Relaxed structures from a DFT study of phenol adsorbed on Ru(0001), with a quarter layer of O in hcp hollows (2×2)

They can include metastable forms and reference structures, such as a clean host or a free molecule. Learned potentials proposed many of the starting structures, and made any amorphous part.

A slab (C6H6O5Ru64), relaxed in r2SCAN+rVV10 with the first 32 atoms held:
81
Lattice="10.788 0 0 -5.394 9.3427 0 0 0 28" pbc="T T F"
Ru 0 1.557 5
Ru 2.697 1.557 5
Ru 5.394 1.557 5
Ru 8.091 1.557 5
Ru -1.349 3.893 5
Ru 1.349 3.893 5
Ru 4.045 3.893 5
Ru 6.743 3.893 5
Ru -2.697 6.229 5
Ru 0 6.229 5
Ru 2.697 6.229 5
Ru 5.394 6.229 5
Ru -4.045 8.564 5
Ru -1.349 8.564 5
Ru 1.349 8.564 5
Ru 4.045 8.564 5
Ru 1.349 0.779 7.126
Ru 4.045 0.779 7.126
Ru 6.743 0.779 7.126
Ru 9.44 0.779 7.126
Ru 0 3.114 7.126
Ru 2.697 3.114 7.126
Ru 5.394 3.114 7.126
Ru 8.091 3.114 7.126
Ru -1.349 5.45 7.126
Ru 1.349 5.45 7.126
Ru 4.045 5.45 7.126
Ru 6.743 5.45 7.126
Ru -2.697 7.786 7.126
Ru 0 7.786 7.126
Ru 2.697 7.786 7.126
Ru 5.394 7.786 7.126
Ru 0.006 1.553 9.219
Ru 5.402 1.553 9.212
Ru -2.689 6.224 9.212
Ru 2.704 6.225 9.216
Ru 2.697 1.532 9.274
Ru 8.091 1.527 9.272
Ru -1.318 3.903 9.274
Ru 1.329 3.902 9.275
Ru 4.071 3.905 9.269
Ru 6.722 3.91 9.264
Ru 0.005 6.198 9.271
Ru 5.4 6.2 9.274
Ru -4.018 8.575 9.274
Ru -1.374 8.575 9.264
Ru 1.375 8.577 9.271
Ru 4.018 8.578 9.27
Ru 3.975 0.721 11.342
Ru 2.718 3.114 11.305
Ru 8.091 3.113 11.266
Ru 5.413 3.204 11.339
Ru 0 7.787 11.265
Ru 5.392 7.788 11.268
Ru 1.427 0.716 11.361
Ru 6.81 0.737 11.375
Ru 9.347 0.729 11.359
Ru -0.009 3.203 11.365
Ru -1.263 5.404 11.362
Ru 1.27 5.415 11.353
Ru 4.14 5.414 11.357
Ru 6.67 5.406 11.362
Ru -2.693 7.871 11.362
Ru 2.69 7.874 11.366
O -0.013 1.536 12.467
O 5.353 1.582 12.535
O -2.691 6.225 12.5
O 2.707 6.216 12.492
H 3.834 2.487 13.632
O 3.074 3.095 13.563
H 1.125 4.604 14.293
C 2.036 2.67 14.387
H 2.788 0.671 14.628
C 1.035 3.589 14.662
C 1.991 1.369 14.865
C -0.061 3.176 15.409
C 0.893 0.975 15.621
H -0.856 3.881 15.618
C -0.138 1.87 15.882
H -4.555 9.301 15.989
H 9.789 1.551 16.456

A slab (C6H6O5Ru64), relaxed in r2SCAN+rVV10 with the first 32 atoms held:
81
Lattice="10.788 0 0 -5.394 9.3427 0 0 0 28" pbc="T T F"
Ru 0 1.557 5
Ru 2.697 1.557 5
Ru 5.394 1.557 5
Ru 8.091 1.557 5
Ru -1.349 3.893 5
Ru 1.349 3.893 5
Ru 4.045 3.893 5
Ru 6.743 3.893 5
Ru -2.697 6.229 5
Ru 0 6.229 5
Ru 2.697 6.229 5
Ru 5.394 6.229 5
Ru -4.045 8.564 5
Ru -1.349 8.564 5
Ru 1.349 8.564 5
Ru 4.045 8.564 5
Ru 1.349 0.779 7.126
Ru 4.045 0.779 7.126
Ru 6.743 0.779 7.126
Ru 9.44 0.779 7.126
Ru 0 3.114 7.126
Ru 2.697 3.114 7.126
Ru 5.394 3.114 7.126
Ru 8.091 3.114 7.126
Ru -1.349 5.45 7.126
Ru 1.349 5.45 7.126
Ru 4.045 5.45 7.126
Ru 6.743 5.45 7.126
Ru -2.697 7.786 7.126
Ru 0 7.786 7.126
Ru 2.697 7.786 7.126
Ru 5.394 7.786 7.126
Ru 0.007 1.552 9.219
Ru 5.401 1.553 9.215
Ru -2.69 6.226 9.212
Ru 2.704 6.226 9.213
Ru 2.7 1.535 9.278
Ru 8.094 1.525 9.273
Ru -1.32 3.903 9.273
Ru 1.325 3.901 9.271
Ru 4.074 3.9 9.268
Ru 6.719 3.908 9.27
Ru 0.001 6.2 9.267
Ru 5.404 6.203 9.268
Ru -4.017 8.578 9.274
Ru -1.374 8.58 9.268
Ru 1.378 8.572 9.271
Ru 4.018 8.575 9.269
Ru 2.706 3.134 11.305
Ru 8.091 3.112 11.268
Ru 1.264 5.416 11.341
Ru 4.142 5.416 11.341
Ru 0.001 7.786 11.265
Ru 5.393 7.787 11.266
Ru 1.43 0.721 11.367
Ru 3.977 0.728 11.353
Ru 6.824 0.724 11.367
Ru 9.35 0.723 11.36
Ru -0.015 3.203 11.359
Ru 5.41 3.206 11.354
Ru -1.265 5.405 11.362
Ru 6.669 5.41 11.362
Ru -2.694 7.873 11.361
Ru 2.694 7.855 11.374
O -0.017 1.544 12.467
O 5.395 1.562 12.492
O -2.691 6.224 12.5
O 2.704 6.17 12.534
O 2.863 3.459 13.561
H 2.709 4.42 13.63
H 3.233 1.025 14.289
C 1.987 2.761 14.388
H 0.607 4.391 14.632
C 2.303 1.438 14.661
C 0.831 3.355 14.869
C 1.411 0.683 15.41
C -0.046 2.587 15.627
H -3.754 8.987 15.619
C 0.234 1.251 15.886
H -0.959 3.035 15.998
H 10.326 0.654 16.462

A slab (C6H6O5Ru64), relaxed in rev-vdW-DF2 with the first 32 atoms held:
81
Lattice="10.8452 0 0 -5.4226 9.3922 0 0 0 28.1484" pbc="T T F"
Ru 0 1.565 5.027
Ru 2.711 1.565 5.027
Ru 5.423 1.565 5.027
Ru 8.134 1.565 5.027
Ru -1.356 3.914 5.027
Ru 1.356 3.914 5.027
Ru 4.066 3.914 5.027
Ru 6.779 3.914 5.027
Ru -2.711 6.262 5.027
Ru 0 6.262 5.027
Ru 2.711 6.262 5.027
Ru 5.423 6.262 5.027
Ru -4.066 8.609 5.027
Ru -1.356 8.609 5.027
Ru 1.356 8.609 5.027
Ru 4.066 8.609 5.027
Ru 1.356 0.783 7.164
Ru 4.066 0.783 7.164
Ru 6.779 0.783 7.164
Ru 9.49 0.783 7.164
Ru 0 3.131 7.164
Ru 2.711 3.131 7.164
Ru 5.423 3.131 7.164
Ru 8.134 3.131 7.164
Ru -1.356 5.479 7.164
Ru 1.356 5.479 7.164
Ru 4.066 5.479 7.164
Ru 6.779 5.479 7.164
Ru -2.711 7.827 7.164
Ru 0 7.827 7.164
Ru 2.711 7.827 7.164
Ru 5.423 7.827 7.164
Ru 2.719 1.52 9.344
Ru 8.138 1.532 9.279
Ru 0.019 1.555 9.277
Ru 5.413 1.557 9.275
Ru -1.322 3.924 9.282
Ru 1.345 3.922 9.301
Ru 4.079 3.92 9.303
Ru 6.749 3.931 9.281
Ru 0.008 6.246 9.303
Ru -2.709 6.274 9.278
Ru 2.717 6.258 9.253
Ru 5.425 6.25 9.306
Ru -4.032 8.621 9.345
Ru -1.386 8.626 9.334
Ru 1.37 8.609 9.303
Ru 4.053 8.611 9.299
Ru 2.712 3.145 11.331
Ru 8.133 3.131 11.279
Ru 0.008 7.819 11.331
Ru 5.405 7.822 11.339
Ru 6.884 0.732 11.377
Ru 9.388 0.732 11.366
Ru -0.005 3.241 11.384
Ru 5.43 3.247 11.379
Ru -1.257 5.41 11.379
Ru 1.283 5.436 11.405
Ru 4.142 5.436 11.405
Ru 6.687 5.412 11.38
Ru 2.705 7.91 11.4
Ru 1.363 0.793 11.618
Ru 4.085 0.792 11.64
Ru -2.726 7.804 11.674
O -0.267 1.7 12.588
O 5.7 1.725 12.572
O -2.704 5.926 12.581
O 2.714 6.262 12.558
C 4.165 0.001 13.72
C 1.979 1.196 13.741
C 3.427 1.221 13.713
C -1.955 8.13 13.721
C -3.385 8.103 13.761
C -4.116 9.34 13.855
H 5.206 0.013 14.044
H 3.917 2.141 14.036
H -1.408 7.241 14.038
H 10.413 0.654 14.141
H 1.464 2.098 14.077
H -3.904 7.212 14.117
O 5.475 9.215 14.355

A slab (C6H6O5Ru64), relaxed in vdW-DF2 with the first 32 atoms held:
81
Lattice="11.1785 0 0 -5.5893 9.6809 0 0 0 29.0136" pbc="T T F"
Ru 0 1.613 5.181
Ru 2.795 1.613 5.181
Ru 5.589 1.613 5.181
Ru 8.384 1.613 5.181
Ru -1.398 4.034 5.181
Ru 1.398 4.034 5.181
Ru 4.191 4.034 5.181
Ru 6.987 4.034 5.181
Ru -2.795 6.455 5.181
Ru 0 6.455 5.181
Ru 2.795 6.455 5.181
Ru 5.589 6.455 5.181
Ru -4.191 8.874 5.181
Ru -1.398 8.874 5.181
Ru 1.398 8.874 5.181
Ru 4.191 8.874 5.181
Ru 1.398 0.807 7.384
Ru 4.191 0.807 7.384
Ru 6.987 0.807 7.384
Ru 9.782 0.807 7.384
Ru 0 3.227 7.384
Ru 2.795 3.227 7.384
Ru 5.589 3.227 7.384
Ru 8.384 3.227 7.384
Ru -1.398 5.647 7.384
Ru 1.398 5.647 7.384
Ru 4.191 5.647 7.384
Ru 6.987 5.647 7.384
Ru -2.795 8.068 7.384
Ru 0 8.068 7.384
Ru 2.795 8.068 7.384
Ru 5.589 8.068 7.384
Ru 0.006 1.61 9.544
Ru 5.593 1.61 9.542
Ru -2.79 6.452 9.543
Ru 2.8 6.451 9.543
Ru 2.801 1.581 9.606
Ru 8.385 1.579 9.604
Ru -1.365 4.045 9.605
Ru 1.367 4.05 9.604
Ru 4.222 4.048 9.61
Ru 6.955 4.052 9.602
Ru 0.005 6.42 9.61
Ru 5.592 6.426 9.617
Ru -4.163 8.883 9.611
Ru -1.427 8.89 9.604
Ru 1.427 8.886 9.611
Ru 4.164 8.888 9.608
Ru 2.791 3.228 11.667
Ru 8.382 3.227 11.664
Ru -0.003 8.067 11.672
Ru 5.589 8.076 11.69
Ru 1.498 0.757 11.768
Ru 4.104 0.757 11.776
Ru 7.082 0.752 11.779
Ru 9.683 0.76 11.764
Ru -0.003 3.325 11.78
Ru 5.587 3.329 11.777
Ru -1.296 5.584 11.774
Ru 1.308 5.594 11.78
Ru 4.286 5.59 11.782
Ru 6.896 5.59 11.772
Ru -2.791 8.169 11.774
Ru 2.789 8.169 11.78
O -0.015 1.596 12.921
O 5.6 1.612 12.903
O -2.786 6.429 12.884
O 2.798 6.452 12.905
H 11.019 0.144 14.581
O 5.838 8.977 14.841
H 1.473 1.69 15.114
C -4.011 9.214 15.188
C 2.111 0.829 15.277
H -3.63 7.106 15.351
C -3.201 8.096 15.423
C 3.471 0.996 15.565
H 3.886 1.996 15.614
C -1.845 8.278 15.71
C -1.294 9.565 15.771
H -1.217 7.41 15.874
H 5.349 0.019 15.977
